Relaxed structures from a DFT study of these cases:
- tricarbonyl(trimethylenemethane)ruthenium adsorbed on a full inhibitor layer of pentanenitrile (bound by BuCN → C5H8N* + ½ H2; 2.5 per nm²) on bare Ru(0001)
- the reaction Ru(tmm)(CO)3 → Ru(tmm)(CO)2* + CO* (Ru(tmm)(CO)3 = tricarbonyl(trimethylenemethane)ruthenium) at a full inhibitor layer of pentanenitrile (bound by BuCN → C5H8N* + ½ H2; 2.5 per nm²) on bare Ru(0001)
- the reaction Ru(tmm)(CO)3 → C7H5O3Ru* + H* (by C-H scission; Ru(tmm)(CO)3 = tricarbonyl(trimethylenemethane)ruthenium) at a full inhibitor layer of pentanenitrile (bound by BuCN → C5H8N* + ½ H2; 2.5 per nm²) on bare Ru(0001)
- tricarbonyl(trimethylenemethane)ruthenium adsorbed on a full inhibitor layer of pentanenitrile (bound by BuCN → C5H8N* + ½ H2; 2.5 per nm²), less one molecule per cell, on bare Ru(0001)
- the reaction Ru(tmm)(CO)3 → Ru(tmm)(CO)2* + CO* (Ru(tmm)(CO)3 = tricarbonyl(trimethylenemethane)ruthenium) at a full inhibitor layer of pentanenitrile (bound by BuCN → C5H8N* + ½ H2; 2.5 per nm²), less one molecule per cell, on bare Ru(0001)
- the reaction Ru(tmm)(CO)3 → C7H5O3Ru* + H* (by C-H scission; Ru(tmm)(CO)3 = tricarbonyl(trimethylenemethane)ruthenium) at a full inhibitor layer of pentanenitrile (bound by BuCN → C5H8N* + ½ H2; 2.5 per nm²), less one molecule per cell, on bare Ru(0001)

They can include metastable forms and reference structures, such as a clean host or a free molecule. Learned potentials proposed many of the starting structures, and made any amorphous part.

A slab (C22H30N3O3Ru101), relaxed in r2SCAN+rVV10 with the first 50 atoms held:
159
Lattice="13.485 0 0 -6.7425 11.6784 0 0 0 25" pbc="T T F"
Ru 0 1.557 6
Ru 2.697 1.557 6
Ru 5.394 1.557 6
Ru 8.091 1.557 6
Ru 10.788 1.557 6
Ru -1.349 3.893 6
Ru 1.348 3.893 6
Ru 4.045 3.893 6
Ru 6.742 3.893 6
Ru 9.439 3.893 6
Ru -2.697 6.229 6
Ru 0 6.229 6
Ru 2.697 6.229 6
Ru 5.394 6.229 6
Ru 8.091 6.229 6
Ru -4.046 8.564 6
Ru -1.349 8.564 6
Ru 1.348 8.564 6
Ru 4.045 8.564 6
Ru 6.742 8.564 6
Ru -5.394 10.9 6
Ru -2.697 10.9 6
Ru 0 10.9 6
Ru 2.697 10.9 6
Ru 5.394 10.9 6
Ru 1.348 0.779 8.126
Ru 4.045 0.779 8.126
Ru 6.742 0.779 8.126
Ru 9.439 0.779 8.126
Ru 12.136 0.779 8.126
Ru 0 3.114 8.126
Ru 2.697 3.114 8.126
Ru 5.394 3.114 8.126
Ru 8.091 3.114 8.126
Ru 10.788 3.114 8.126
Ru -1.349 5.45 8.126
Ru 1.348 5.45 8.126
Ru 4.045 5.45 8.126
Ru 6.742 5.45 8.126
Ru 9.439 5.45 8.126
Ru -2.697 7.786 8.126
Ru 0 7.786 8.126
Ru 2.697 7.786 8.126
Ru 5.394 7.786 8.126
Ru 8.091 7.786 8.126
Ru -4.046 10.121 8.126
Ru -1.349 10.121 8.126
Ru 1.348 10.121 8.126
Ru 4.045 10.121 8.126
Ru 6.742 10.121 8.126
Ru 0 1.557 10.237
Ru 5.379 1.56 10.216
Ru 8.096 1.571 10.25
Ru 10.786 1.551 10.247
Ru 1.374 3.892 10.243
Ru 4.045 3.889 10.209
Ru 6.744 3.891 10.219
Ru 9.434 3.907 10.211
Ru -0.008 6.242 10.219
Ru 2.719 6.227 10.202
Ru 5.4 6.213 10.235
Ru 8.107 6.213 10.245
Ru 4.045 8.58 10.248
Ru -0.018 10.896 10.244
Ru 2.691 1.574 10.259
Ru -1.343 3.904 10.25
Ru -2.729 6.211 10.301
Ru -4.041 8.582 10.259
Ru -1.346 8.566 10.268
Ru 1.334 8.555 10.254
Ru 6.752 8.579 10.269
Ru -5.401 10.9 10.257
Ru -2.692 10.896 10.26
Ru 2.701 10.904 10.278
Ru 5.41 10.888 10.266
Ru 1.357 0.789 12.285
Ru 4.053 0.772 12.289
Ru 6.735 0.775 12.302
Ru 12.166 0.766 12.303
Ru 5.38 3.124 12.255
Ru 0.038 3.183 12.304
Ru 1.391 5.431 12.285
Ru 4.023 5.409 12.309
Ru 6.732 5.399 12.296
Ru -2.704 7.828 12.296
Ru 0.021 7.773 12.338
Ru 5.367 7.809 12.307
Ru 8.116 7.765 12.307
Ru -4.045 10.123 12.296
Ru 1.333 10.09 12.291
Ru 4.058 10.153 12.316
Ru 9.373 0.779 12.36
Ru 2.723 3.074 12.359
Ru 8.069 3.126 12.351
Ru 10.852 3.112 12.369
Ru -1.392 5.426 12.379
Ru 2.735 7.838 12.362
Ru -1.316 10.112 12.395
Ru 6.737 10.102 12.408
Ru 9.437 5.493 12.538
N -0.015 6.133 13.685
N 3.942 6.824 13.792
C 0.293 4.852 13.933
C 7.82 0.921 14.039
N 8.427 2.09 14.017
C 11.303 2.245 14.033
C 4.096 8.098 14
H 8.113 7.544 14.217
C 8.78 6.622 14.324
H 1.195 9.782 14.315
H 3.808 0.835 14.41
C 2.414 2.54 14.427
C 6.612 5.413 14.416
O 12.042 1.406 14.52
H 1.535 1.862 14.484
H 4.448 10.795 14.457
H 6.078 6.353 14.58
C 6.495 9.947 14.582
C -0.99 10.208 14.55
H 6.769 8.907 14.79
H -1.477 11.148 14.826
Ru 9.795 3.488 14.859
H 6.059 4.599 14.887
C 7.972 5.553 14.909
H -3.849 6.942 14.916
C 3.602 1.769 14.981
H 4.52 2.365 14.993
H -1.275 8.094 15.029
H -2.773 9.039 14.973
C 0.471 10.316 14.998
H -4.964 10.63 15.001
H 2.801 4.557 15.132
C 5.061 10.129 15.106
H 0.547 0.212 15.163
C 7.74 0.046 15.259
C 2.099 3.739 15.328
C 0.666 4.273 15.273
C 4.3 8.823 15.292
C -1.715 9.069 15.258
C -5.993 10.83 15.32
H -0.023 3.459 15.524
C -2.511 4.808 15.45
H 3.314 9.016 15.732
H 1.995 11.673 15.714
H 0.608 9.728 15.918
H 7.086 0.546 15.987
H 3.413 1.409 16.006
C 8.391 4.754 16.014
H 0.537 5.053 16.028
O -1.909 5.623 15.997
H 4.839 8.157 15.976
H 5.078 10.666 16.064
C 10.024 2.499 16.429
H 2.266 3.428 16.372
H 7.599 4.151 16.45
H -1.676 9.194 16.352
H -6.045 10.65 16.405
H 8.995 5.258 16.763
O 10.212 1.899 17.389

A slab (C15H24N3Ru100), relaxed in r2SCAN+rVV10 with the first 50 atoms held:
142
Lattice="13.485 0 0 -6.7425 11.6784 0 0 0 25" pbc="T T F"
Ru 0 1.557 6
Ru 2.697 1.557 6
Ru 5.394 1.557 6
Ru 8.091 1.557 6
Ru 10.788 1.557 6
Ru -1.349 3.893 6
Ru 1.348 3.893 6
Ru 4.045 3.893 6
Ru 6.742 3.893 6
Ru 9.439 3.893 6
Ru -2.697 6.229 6
Ru 0 6.229 6
Ru 2.697 6.229 6
Ru 5.394 6.229 6
Ru 8.091 6.229 6
Ru -4.046 8.564 6
Ru -1.349 8.564 6
Ru 1.348 8.564 6
Ru 4.045 8.564 6
Ru 6.742 8.564 6
Ru -5.394 10.9 6
Ru -2.697 10.9 6
Ru 0 10.9 6
Ru 2.697 10.9 6
Ru 5.394 10.9 6
Ru 1.348 0.779 8.126
Ru 4.045 0.779 8.126
Ru 6.742 0.779 8.126
Ru 9.439 0.779 8.126
Ru 12.136 0.779 8.126
Ru 0 3.114 8.126
Ru 2.697 3.114 8.126
Ru 5.394 3.114 8.126
Ru 8.091 3.114 8.126
Ru 10.788 3.114 8.126
Ru -1.349 5.45 8.126
Ru 1.348 5.45 8.126
Ru 4.045 5.45 8.126
Ru 6.742 5.45 8.126
Ru 9.439 5.45 8.126
Ru -2.697 7.786 8.126
Ru 0 7.786 8.126
Ru 2.697 7.786 8.126
Ru 5.394 7.786 8.126
Ru 8.091 7.786 8.126
Ru -4.046 10.121 8.126
Ru -1.349 10.121 8.126
Ru 1.348 10.121 8.126
Ru 4.045 10.121 8.126
Ru 6.742 10.121 8.126
Ru 0.004 1.566 10.241
Ru 5.388 1.56 10.234
Ru 1.366 3.874 10.243
Ru 9.441 3.896 10.239
Ru -0.009 6.234 10.206
Ru 2.721 6.235 10.215
Ru 5.413 6.228 10.236
Ru 8.089 6.226 10.248
Ru -4.048 8.561 10.246
Ru -1.334 8.555 10.243
Ru 1.325 8.556 10.212
Ru 6.749 8.578 10.236
Ru -0.006 10.892 10.246
Ru 2.702 10.896 10.206
Ru 2.705 1.572 10.278
Ru 8.095 1.561 10.26
Ru 10.799 1.557 10.259
Ru -1.346 3.905 10.273
Ru 4.042 3.893 10.267
Ru 6.744 3.889 10.26
Ru -2.697 6.234 10.262
Ru 4.06 8.593 10.251
Ru -5.407 10.893 10.272
Ru -2.676 10.894 10.261
Ru 5.383 10.877 10.287
Ru 1.35 0.799 12.307
Ru 4.08 0.757 12.293
Ru 6.817 0.758 12.341
Ru 12.153 0.83 12.286
Ru 5.423 3.118 12.318
Ru 8.104 3.147 12.3
Ru 10.779 3.096 12.31
Ru 1.384 5.44 12.266
Ru 4.062 5.463 12.282
Ru 6.782 5.454 12.29
Ru 9.439 5.47 12.307
Ru 2.729 7.734 12.299
Ru -2.74 7.8 12.283
Ru 5.414 7.804 12.35
Ru 8.091 7.75 12.284
Ru -4.033 10.096 12.283
Ru 1.26 10.055 12.322
Ru 9.447 0.898 12.361
Ru -0.017 3.165 12.371
Ru 2.749 3.152 12.401
Ru -1.455 5.404 12.382
Ru 0.027 7.8 12.37
Ru -1.382 10.133 12.379
Ru 6.759 10.184 12.409
Ru 4.042 10.11 12.512
N 2.508 11.049 13.646
N -0.036 6.111 13.652
C 0.19 4.804 13.896
N 3.905 7.531 13.9
C 1.263 11.52 13.891
C 4.463 8.722 14.041
H 1.825 0.405 14.236
H 5.139 2.781 14.387
H -3.853 9.988 14.433
C -1.751 10.694 14.441
H 4.7 0.096 14.499
C 6.95 10.574 14.548
C 2.982 3.305 14.563
H 0.223 1.053 14.784
H 4.799 4.491 14.837
C 0.909 0.204 14.86
H 2.644 2.31 14.876
H 7.581 9.731 14.859
C 4.447 3.46 14.952
H -2.677 8.814 15.036
C -2.909 9.885 15.009
H 4.975 11.312 15.019
H 2.501 5.358 15.085
C 0.642 4.271 15.23
H -0.118 9.501 15.193
C 0.603 11.533 15.245
C 2.173 4.345 15.348
H 6.944 0.856 15.435
H 0.308 3.238 15.354
C 4.961 9.193 15.378
C -0.529 10.505 15.353
C 5.666 10.532 15.366
H 5.625 8.412 15.772
H 1.334 0.229 15.876
H 4.632 3.174 16.001
H 0.177 4.869 16.021
H 4.089 9.23 16.042
H -3.174 10.204 16.03
H 1.359 11.328 16.011
H 2.416 4.216 16.415
H -0.879 10.533 16.398
H 5.914 10.788 16.408

A slab (C22H30N3O3Ru101), relaxed in r2SCAN+rVV10 with the first 50 atoms held:
159
Lattice="13.485 0 0 -6.7425 11.6784 0 0 0 25" pbc="T T F"
Ru 0 1.557 6
Ru 2.697 1.557 6
Ru 5.394 1.557 6
Ru 8.091 1.557 6
Ru 10.788 1.557 6
Ru -1.349 3.893 6
Ru 1.348 3.893 6
Ru 4.045 3.893 6
Ru 6.742 3.893 6
Ru 9.439 3.893 6
Ru -2.697 6.229 6
Ru 0 6.229 6
Ru 2.697 6.229 6
Ru 5.394 6.229 6
Ru 8.091 6.229 6
Ru -4.046 8.564 6
Ru -1.349 8.564 6
Ru 1.348 8.564 6
Ru 4.045 8.564 6
Ru 6.742 8.564 6
Ru -5.394 10.9 6
Ru -2.697 10.9 6
Ru 0 10.9 6
Ru 2.697 10.9 6
Ru 5.394 10.9 6
Ru 1.348 0.779 8.126
Ru 4.045 0.779 8.126
Ru 6.742 0.779 8.126
Ru 9.439 0.779 8.126
Ru 12.136 0.779 8.126
Ru 0 3.114 8.126
Ru 2.697 3.114 8.126
Ru 5.394 3.114 8.126
Ru 8.091 3.114 8.126
Ru 10.788 3.114 8.126
Ru -1.349 5.45 8.126
Ru 1.348 5.45 8.126
Ru 4.045 5.45 8.126
Ru 6.742 5.45 8.126
Ru 9.439 5.45 8.126
Ru -2.697 7.786 8.126
Ru 0 7.786 8.126
Ru 2.697 7.786 8.126
Ru 5.394 7.786 8.126
Ru 8.091 7.786 8.126
Ru -4.046 10.121 8.126
Ru -1.349 10.121 8.126
Ru 1.348 10.121 8.126
Ru 4.045 10.121 8.126
Ru 6.742 10.121 8.126
Ru 0.007 1.561 10.236
Ru 5.38 1.562 10.229
Ru 8.1 1.572 10.238
Ru 10.783 1.555 10.248
Ru -1.356 3.897 10.238
Ru 4.044 3.887 10.216
Ru 6.736 3.885 10.227
Ru 9.417 3.892 10.192
Ru -0.004 6.236 10.233
Ru 2.729 6.233 10.216
Ru 8.094 6.218 10.244
Ru -4.046 8.577 10.242
Ru 1.329 8.553 10.248
Ru 6.756 8.595 10.235
Ru -0.016 10.887 10.236
Ru 2.711 10.908 10.229
Ru 2.692 1.577 10.266
Ru 1.384 3.901 10.258
Ru -2.721 6.207 10.262
Ru 5.399 6.231 10.256
Ru -1.347 8.577 10.281
Ru 4.063 8.586 10.262
Ru -5.402 10.896 10.274
Ru -2.678 10.896 10.273
Ru 5.419 10.894 10.283
Ru 1.348 0.782 12.29
Ru 4.021 0.782 12.298
Ru 9.409 0.839 12.343
Ru 12.171 0.81 12.319
Ru 8.061 3.132 12.307
Ru 10.807 3.108 12.311
Ru 0.008 3.175 12.289
Ru 5.38 3.17 12.278
Ru -1.384 5.419 12.343
Ru 1.39 5.44 12.314
Ru 6.726 5.41 12.282
Ru 8.081 7.744 12.29
Ru -2.726 7.778 12.289
Ru 2.739 7.769 12.345
Ru 5.396 7.777 12.323
Ru -4.039 10.125 12.301
Ru 1.308 10.084 12.307
Ru 6.705 0.827 12.38
Ru 2.676 3.062 12.373
Ru 4.076 5.445 12.361
Ru 9.438 5.474 12.395
Ru -0.013 7.776 12.354
Ru -1.359 10.083 12.435
Ru 4.065 10.149 12.357
Ru 6.707 10.083 12.425
N -0.044 6.151 13.699
N 2.685 10.978 13.713
C 0.141 4.847 13.913
N 3.428 6.569 13.958
C 4.305 7.543 14.029
C 6.577 1.447 14.136
C 11.036 2.349 14.144
C 9.32 6.723 14.122
C 1.598 10.449 14.187
H -3.248 7.323 14.326
H 8.443 7.426 14.255
H 3.719 0.882 14.406
H 1.31 1.81 14.397
C 2.191 2.496 14.407
O 11.773 1.46 14.535
Ru 9.529 3.595 14.519
H -3.653 9.842 14.567
C 6.622 9.813 14.62
C -1.448 10.113 14.636
H 7.233 8.915 14.778
H -5.212 11.247 14.803
H -1.359 11.191 14.765
H 7.102 5.252 14.885
C 3.358 1.741 15.019
H 4.548 10.327 15.004
H -0.112 8.446 15.106
H 4.207 2.399 15.197
C 0.405 4.208 15.247
H 2.544 4.474 15.222
C 9.211 5.681 15.178
C -2.785 9.704 15.239
H -0.044 0.196 15.305
O 6.459 1.727 15.26
C 1.829 3.656 15.347
C 4.681 8.192 15.336
C 5.287 9.592 15.337
C -6.154 10.988 15.29
H -0.316 3.403 15.418
C 7.999 4.99 15.445
H -2.146 5.561 15.529
H -2.789 8.656 15.545
C -0.318 9.466 15.451
C 0.989 10.255 15.507
C 10.376 5.15 15.815
H 5.398 7.494 15.792
C 9.195 2.41 15.915
H 3.079 1.274 15.976
H 0.252 4.962 16.027
H 3.793 8.172 15.979
H 0.835 11.245 15.955
H 1.725 9.75 16.147
H -3.007 10.298 16.136
H -5.917 10.734 16.335
H 1.945 3.291 16.379
H 7.817 4.619 16.446
H 5.454 9.83 16.4
H -0.666 9.369 16.49
O 9.045 1.642 16.762
H 10.299 4.818 16.844

A slab (C22H30N3O3Ru101), relaxed in r2SCAN+rVV10 with the first 50 atoms held:
159
Lattice="13.485 0 0 -6.7425 11.6784 0 0 0 25" pbc="T T F"
Ru 0 1.557 6
Ru 2.697 1.557 6
Ru 5.394 1.557 6
Ru 8.091 1.557 6
Ru 10.788 1.557 6
Ru -1.349 3.893 6
Ru 1.348 3.893 6
Ru 4.045 3.893 6
Ru 6.742 3.893 6
Ru 9.439 3.893 6
Ru -2.697 6.229 6
Ru 0 6.229 6
Ru 2.697 6.229 6
Ru 5.394 6.229 6
Ru 8.091 6.229 6
Ru -4.046 8.564 6
Ru -1.349 8.564 6
Ru 1.348 8.564 6
Ru 4.045 8.564 6
Ru 6.742 8.564 6
Ru -5.394 10.9 6
Ru -2.697 10.9 6
Ru 0 10.9 6
Ru 2.697 10.9 6
Ru 5.394 10.9 6
Ru 1.348 0.779 8.126
Ru 4.045 0.779 8.126
Ru 6.742 0.779 8.126
Ru 9.439 0.779 8.126
Ru 12.136 0.779 8.126
Ru 0 3.114 8.126
Ru 2.697 3.114 8.126
Ru 5.394 3.114 8.126
Ru 8.091 3.114 8.126
Ru 10.788 3.114 8.126
Ru -1.349 5.45 8.126
Ru 1.348 5.45 8.126
Ru 4.045 5.45 8.126
Ru 6.742 5.45 8.126
Ru 9.439 5.45 8.126
Ru -2.697 7.786 8.126
Ru 0 7.786 8.126
Ru 2.697 7.786 8.126
Ru 5.394 7.786 8.126
Ru 8.091 7.786 8.126
Ru -4.046 10.121 8.126
Ru -1.349 10.121 8.126
Ru 1.348 10.121 8.126
Ru 4.045 10.121 8.126
Ru 6.742 10.121 8.126
Ru 5.386 1.55 10.212
Ru 0.004 1.557 10.249
Ru 10.803 1.565 10.248
Ru -1.354 3.907 10.247
Ru 4.046 3.887 10.222
Ru 6.744 3.905 10.216
Ru 9.421 3.89 10.195
Ru -2.71 6.206 10.248
Ru -0.005 6.235 10.225
Ru 2.715 6.219 10.214
Ru 5.392 6.212 10.24
Ru 1.332 8.546 10.228
Ru -4.049 8.578 10.236
Ru 2.708 10.895 10.226
Ru 2.71 1.585 10.276
Ru 8.074 1.576 10.254
Ru 1.384 3.897 10.269
Ru 8.086 6.218 10.257
Ru -1.343 8.57 10.255
Ru 4.059 8.59 10.253
Ru 6.747 8.592 10.266
Ru -5.406 10.894 10.27
Ru -2.682 10.898 10.271
Ru -0.011 10.894 10.259
Ru 5.402 10.893 10.306
Ru 1.358 0.77 12.282
Ru 4.05 0.773 12.288
Ru 12.173 0.805 12.326
Ru 9.428 0.893 12.322
Ru 0.017 3.142 12.279
Ru 8.078 3.137 12.309
Ru 10.809 3.123 12.324
Ru 4.018 5.423 12.326
Ru 6.751 5.444 12.286
Ru 1.336 5.459 12.331
Ru -2.717 7.787 12.275
Ru 2.74 7.782 12.339
Ru 5.405 7.794 12.328
Ru 8.089 7.763 12.29
Ru 0.016 7.862 12.35
Ru -4.043 10.136 12.293
Ru 1.275 10.065 12.305
Ru 6.809 0.753 12.364
Ru 2.671 3.117 12.404
Ru 5.427 3.114 12.412
Ru -1.344 5.444 12.367
Ru 9.448 5.516 12.385
Ru -1.384 10.133 12.406
Ru 4.024 10.142 12.386
Ru 6.702 10.119 12.43
N 2.533 11.063 13.631
N -0.06 6.393 13.722
N 3.978 6.85 13.8
C 1.287 11.492 13.904
C 0.1 5.112 13.984
C 4.181 8.122 13.999
C 9.388 6.844 14.076
C 11.043 2.499 14.213
C 5.7 3.108 14.245
H 8.515 7.558 14.227
H -3.175 7.454 14.269
H 1.03 2.212 14.367
C 2.02 2.718 14.463
Ru 9.507 3.743 14.512
C -1.586 10.54 14.537
H 3.241 0.894 14.587
H -3.671 9.782 14.581
C 6.551 10.024 14.627
H -1.774 11.625 14.574
O 11.77 1.642 14.662
H -5.128 11.251 14.704
H 7.022 9.053 14.831
H 7.16 5.511 14.907
H 4.592 10.89 14.966
H 0.14 0.404 15.206
C 2.937 1.749 15.202
H 2.52 4.718 15.194
C 9.284 5.833 15.162
H 0.128 9.344 15.16
C -2.762 9.845 15.206
C -6.077 11.128 15.224
C 0.374 4.507 15.325
C 4.385 8.771 15.333
C 5.195 10.058 15.334
C 0.703 11.427 15.287
O 5.871 3.112 15.393
C 1.785 3.929 15.383
C -0.335 10.311 15.39
H 6.969 0.701 15.534
H -0.355 3.718 15.536
C 8.049 5.203 15.456
H -2.078 5.655 15.49
H -2.496 8.822 15.483
H 3.833 2.249 15.556
C -3.049 5.281 15.796
H 3.396 8.954 15.771
C 9.082 2.661 15.963
H 4.879 8.015 15.958
H 1.514 11.27 16.003
H 2.423 1.333 16.079
H 0.253 5.288 16.082
H -3.06 10.368 16.125
H -5.838 10.909 16.277
H 1.946 3.596 16.418
H -0.646 10.267 16.445
H 5.382 10.295 16.393
H 7.857 4.852 16.462
H 10.36 4.964 16.829
O 8.854 2.026 16.899

A slab (C15H24N3Ru100), relaxed in r2SCAN+rVV10 with the first 50 atoms held:
142
Lattice="13.485 0 0 -6.7425 11.6784 0 0 0 25" pbc="T T F"
Ru 0 1.557 6
Ru 2.697 1.557 6
Ru 5.394 1.557 6
Ru 8.091 1.557 6
Ru 10.788 1.557 6
Ru -1.349 3.893 6
Ru 1.348 3.893 6
Ru 4.045 3.893 6
Ru 6.742 3.893 6
Ru 9.439 3.893 6
Ru -2.697 6.229 6
Ru 0 6.229 6
Ru 2.697 6.229 6
Ru 5.394 6.229 6
Ru 8.091 6.229 6
Ru -4.046 8.564 6
Ru -1.349 8.564 6
Ru 1.348 8.564 6
Ru 4.045 8.564 6
Ru 6.742 8.564 6
Ru -5.394 10.9 6
Ru -2.697 10.9 6
Ru 0 10.9 6
Ru 2.697 10.9 6
Ru 5.394 10.9 6
Ru 1.348 0.779 8.126
Ru 4.045 0.779 8.126
Ru 6.742 0.779 8.126
Ru 9.439 0.779 8.126
Ru 12.136 0.779 8.126
Ru 0 3.114 8.126
Ru 2.697 3.114 8.126
Ru 5.394 3.114 8.126
Ru 8.091 3.114 8.126
Ru 10.788 3.114 8.126
Ru -1.349 5.45 8.126
Ru 1.348 5.45 8.126
Ru 4.045 5.45 8.126
Ru 6.742 5.45 8.126
Ru 9.439 5.45 8.126
Ru -2.697 7.786 8.126
Ru 0 7.786 8.126
Ru 2.697 7.786 8.126
Ru 5.394 7.786 8.126
Ru 8.091 7.786 8.126
Ru -4.046 10.121 8.126
Ru -1.349 10.121 8.126
Ru 1.348 10.121 8.126
Ru 4.045 10.121 8.126
Ru 6.742 10.121 8.126
Ru -0.001 1.566 10.236
Ru 5.389 1.554 10.232
Ru 1.366 3.874 10.243
Ru 9.442 3.895 10.242
Ru -0.009 6.23 10.207
Ru 2.725 6.231 10.215
Ru 5.414 6.228 10.238
Ru 8.091 6.225 10.25
Ru 1.332 8.55 10.217
Ru -4.048 8.566 10.248
Ru 6.745 8.573 10.242
Ru -0.011 10.897 10.249
Ru 2.699 10.899 10.2
Ru 2.7 1.57 10.259
Ru 8.091 1.558 10.262
Ru 10.798 1.555 10.258
Ru -1.345 3.906 10.274
Ru 4.042 3.891 10.263
Ru 6.745 3.89 10.26
Ru -2.697 6.235 10.271
Ru -1.333 8.565 10.259
Ru 4.06 8.591 10.254
Ru -5.409 10.897 10.258
Ru -2.679 10.898 10.257
Ru 5.383 10.878 10.278
Ru 1.34 0.805 12.301
Ru 4.085 0.767 12.275
Ru 12.157 0.822 12.288
Ru 5.419 3.11 12.32
Ru 8.103 3.143 12.301
Ru 10.784 3.093 12.311
Ru 1.394 5.435 12.269
Ru 4.063 5.451 12.274
Ru 6.779 5.457 12.291
Ru 9.436 5.456 12.309
Ru 2.729 7.731 12.314
Ru 8.092 7.749 12.285
Ru -2.742 7.805 12.299
Ru -4.04 10.114 12.264
Ru 1.274 10.058 12.302
Ru 6.802 0.745 12.37
Ru 9.447 0.903 12.358
Ru 2.757 3.129 12.397
Ru -0.014 3.159 12.374
Ru -1.453 5.401 12.382
Ru 0.04 7.78 12.357
Ru 5.404 7.793 12.364
Ru -1.371 10.099 12.407
Ru 6.794 10.161 12.391
Ru 4.053 10.124 12.491
N 2.519 11.049 13.624
N -0.03 6.079 13.663
C 0.195 4.768 13.888
N 3.907 7.639 13.928
C 1.271 11.499 13.901
C 4.493 8.815 14.046
H 1.03 0.83 14.327
H 5.161 2.777 14.381
C 7.139 10.404 14.531
C 2.997 3.265 14.557
C -1.535 10.148 14.585
H -4.353 11.331 14.574
H -3.463 9.104 14.69
H 4.79 4.489 14.812
H -2.056 8.033 14.79
H 7.611 9.46 14.84
H -2.026 11.111 14.804
C -5.397 11.546 14.829
H 2.685 2.26 14.869
C 4.458 3.453 14.939
H 5.257 11.413 14.926
H 2.493 5.305 15.099
C -2.44 9.025 15.08
H 0.377 9.248 15.102
C 0.64 4.207 15.214
H 0.311 3.167 15.306
C 2.169 4.286 15.347
C 5.847 10.571 15.318
C 0.645 11.388 15.264
C 4.994 9.319 15.37
C -0.224 10.127 15.373
H 6.768 0.59 15.457
H 5.551 8.501 15.843
H 1.336 0.169 15.89
H 4.655 3.183 15.989
H 0.164 4.78 16.015
H 4.103 9.494 15.986
H 1.439 11.363 16.017
H -2.521 9.013 16.179
H 2.404 4.147 16.415
H -0.476 10.008 16.439
H 6.103 10.839 16.356
